Relaxed point defects in In4S3Se (P3m1)

Each is one defect in a periodic cell, named by the atoms that it adds and removes. Nearby atoms may have rearranged, and its site needn't be the most stable one. Unless it was free, the lattice is the bulk crystal's, which may come from another functional.

S in place of one In atom (In27S22Se7, charge -3), relaxed in r2SCAN+rVV10:
56
Lattice="7.8122 6.7656 0 -1.9531 10.1484 0 0 0 16.4589" pbc="T T T"
S 0.034 4.497 1.529
S 3.935 4.475 1.478
S 1.987 7.9 1.517
S 5.909 7.887 1.509
S 3.929 11.278 1.486
S 5.902 14.653 1.531
S 0.035 11.259 1.572
In 2.002 5.633 2.639
In 5.871 5.622 2.634
In 3.951 9.024 2.644
In 0.027 2.251 2.722
In 0.036 8.997 2.735
In 1.998 12.396 2.707
In 5.876 12.389 2.657
In 2.023 5.65 5.421
In 5.868 5.624 5.418
In 3.979 9.014 5.434
In 5.883 12.4 5.449
In 0.049 2.265 5.542
In 2.005 12.387 5.529
In 0.039 9.005 5.561
S 3.943 4.519 6.604
S 0.063 4.572 6.565
S 2.055 7.88 6.581
S 5.895 7.855 6.583
S 3.976 11.245 6.618
S 5.842 14.644 6.583
S 0.051 11.273 6.656
S -0.267 2.513 9.117
S 0.064 8.744 9.118
S 1.981 12.449 9.424
S 2.022 5.654 9.626
S 5.85 12.549 9.648
S 5.94 5.751 9.675
S 3.972 9.004 9.652
In -0.012 4.458 10.544
In 3.839 11.343 10.548
In 3.985 4.417 10.611
In 1.876 8.035 10.568
In 6.101 14.942 10.7
In 6.265 8.013 10.769
S -0.824 10.869 11.668
In -0.084 4.423 13.374
In 3.86 4.494 13.391
In 1.788 7.954 13.382
In 3.782 11.265 13.358
In 5.853 14.644 13.448
In 5.772 7.977 13.505
In -0.266 11.175 13.942
Se 1.872 5.638 14.689
Se 5.806 5.641 14.772
Se 3.728 9.037 14.804
Se 5.752 12.345 14.755
Se 1.862 12.414 14.818
Se -0.223 2.38 15.073
Se -0.076 8.836 15.065

S in place of one In atom (In27S22Se7, charge +2, atomic moments summing to 0.6 μB), relaxed in r2SCAN+rVV10:
56
Lattice="7.8122 6.7656 0 -1.9531 10.1484 0 0 0 16.4589" pbc="T T T"
S 0.026 4.463 1.49
S 3.939 4.481 1.489
S 1.967 7.883 1.493
S 5.898 7.883 1.488
S 0.031 11.25 1.539
S 3.935 11.26 1.493
S 5.91 14.636 1.49
In 1.977 5.616 2.633
In 5.896 5.618 2.628
In 3.931 9 2.64
In 5.892 12.377 2.647
In 0.024 2.227 2.668
In 0.026 8.996 2.673
In 1.989 12.384 2.652
In 1.988 5.61 5.432
In 5.885 5.627 5.426
In 3.917 8.996 5.438
In 2.071 12.437 5.446
In -0.065 2.295 5.457
In 0.022 8.894 5.465
In 5.884 12.381 5.453
S 0.039 4.517 6.623
S 3.939 4.512 6.61
S 1.995 7.855 6.62
S 5.867 7.864 6.611
S 3.947 11.24 6.619
S 0.028 11.261 6.561
S 5.858 14.63 6.617
In -0.008 11.298 9.17
S -0.166 2.352 9.535
S -0.049 8.874 9.544
S 1.942 5.679 9.64
S 3.902 9.044 9.644
S 2.073 12.511 9.578
S 5.805 5.637 9.663
S 5.828 12.427 9.702
In 0.01 4.551 10.771
In 1.956 7.949 10.766
In 5.844 7.871 10.798
In 3.897 11.26 10.844
In 5.793 14.69 10.83
In 3.839 4.55 10.857
In 0.018 4.528 13.557
In 5.785 7.859 13.589
In 1.967 7.974 13.556
S -0.394 11.092 13.606
In 3.831 11.326 13.633
In 5.792 14.642 13.619
In 3.82 4.514 13.657
Se 0.114 2.104 14.876
Se -0.077 9.28 14.878
Se 5.869 12.37 14.947
Se 5.806 5.63 14.966
Se 1.864 5.746 14.95
Se 3.89 9.052 14.956
Se 1.857 12.404 14.983

S in place of one In atom (In27S22Se7, charge -2, atomic moments summing to 0.6 μB), loosely relaxed in r2SCAN+rVV10:
56
Lattice="7.8122 6.7656 0 -1.9531 10.1484 0 0 0 16.4589" pbc="T T T"
S 0.025 4.505 1.511
S 3.94 4.486 1.492
S 1.99 7.898 1.485
S 5.896 7.89 1.504
S 0.039 11.284 1.531
S 3.926 11.278 1.503
S 5.883 14.652 1.495
In 1.989 5.64 2.625
In 5.878 5.63 2.641
In 3.937 9.018 2.645
In 0.026 2.254 2.687
In 0.025 9.011 2.651
In 1.991 12.4 2.711
In 5.877 12.403 2.653
In 5.886 5.634 5.428
In 1.997 5.662 5.411
In 3.937 9.023 5.438
In 5.892 12.416 5.448
In 0.034 2.267 5.497
In 0.029 9.028 5.453
In 1.991 12.403 5.528
S 3.934 4.544 6.583
S 0.056 4.558 6.562
S 1.989 7.9 6.58
S 5.878 7.876 6.566
S 0.028 11.264 6.616
S 3.971 11.261 6.601
S 5.885 14.669 6.585
S -0.271 2.451 9.223
S 2.014 12.479 9.378
S 0.004 8.982 9.511
S 1.959 5.654 9.589
S 5.874 5.728 9.621
S 3.826 9.021 9.599
S 5.844 12.482 9.611
In -0.021 4.433 10.599
In 3.919 4.414 10.602
In 3.795 11.349 10.577
In 1.881 7.932 10.71
In 5.985 8.026 10.654
In 5.909 14.771 10.72
S -0.577 11.015 11.568
In -0.039 4.462 13.414
In 3.871 4.479 13.401
In 5.84 7.93 13.443
In 3.832 11.258 13.387
In 1.883 7.87 13.499
In 5.849 14.646 13.489
In -0.084 11.157 13.885
Se 1.917 5.581 14.794
Se 5.808 5.647 14.775
Se 3.844 9.022 14.806
Se 5.793 12.349 14.781
Se 1.962 12.419 14.873
Se -0.127 2.31 14.965
Se -0.04 8.836 15.045

S in place of one Se atom (In28S22Se6, charge -2), relaxed in r2SCAN+rVV10:
56
Lattice="7.8122 6.7656 0 -1.9531 10.1484 0 0 0 16.4589" pbc="T T T"
S 0.019 4.498 1.489
S 3.912 4.516 1.504
S 1.965 7.893 1.498
S 5.88 7.869 1.481
S 3.938 11.243 1.5
S 0.01 11.263 1.493
S 5.886 14.647 1.486
In 0.005 2.243 2.637
In 1.956 5.638 2.648
In 5.88 5.622 2.642
In 3.935 8.988 2.643
In 1.975 12.388 2.619
In 5.877 12.393 2.638
In 0.01 9.014 2.657
In 0.007 2.243 5.443
In 1.964 5.615 5.442
In 5.852 5.617 5.436
In 3.944 9 5.432
In 1.969 12.384 5.423
In 5.862 12.377 5.436
In 0.012 8.993 5.466
S 0.011 4.499 6.593
S 3.911 4.482 6.589
S 2 7.872 6.57
S 5.881 7.869 6.598
S 0.019 11.263 6.577
S 3.913 11.255 6.584
S 5.848 14.632 6.571
S -0.014 8.637 9.233
S -0.028 2.196 9.554
S 5.835 5.572 9.646
S 1.88 12.314 9.645
S 5.79 12.282 9.626
S 1.952 5.498 9.655
S 3.872 8.956 9.66
In 1.849 7.814 10.691
In 5.917 14.595 10.684
In -0.022 4.375 10.789
In 3.881 4.371 10.841
In 5.891 7.849 10.764
In -0.088 10.894 10.795
In 3.823 11.23 10.805
In 1.887 1.813 13.509
In 1.8 8.063 13.478
In 5.918 14.812 13.48
In -0.029 4.478 13.572
In 3.868 4.53 13.621
In 5.892 8.009 13.557
In 3.852 11.398 13.605
Se -0.051 9.374 14.747
Se 5.88 5.744 14.838
Se 1.881 5.766 14.832
Se 3.83 9.062 14.808
Se 5.864 12.549 14.844
S -0.25 2.406 14.98
Se 2.104 12.551 15.142
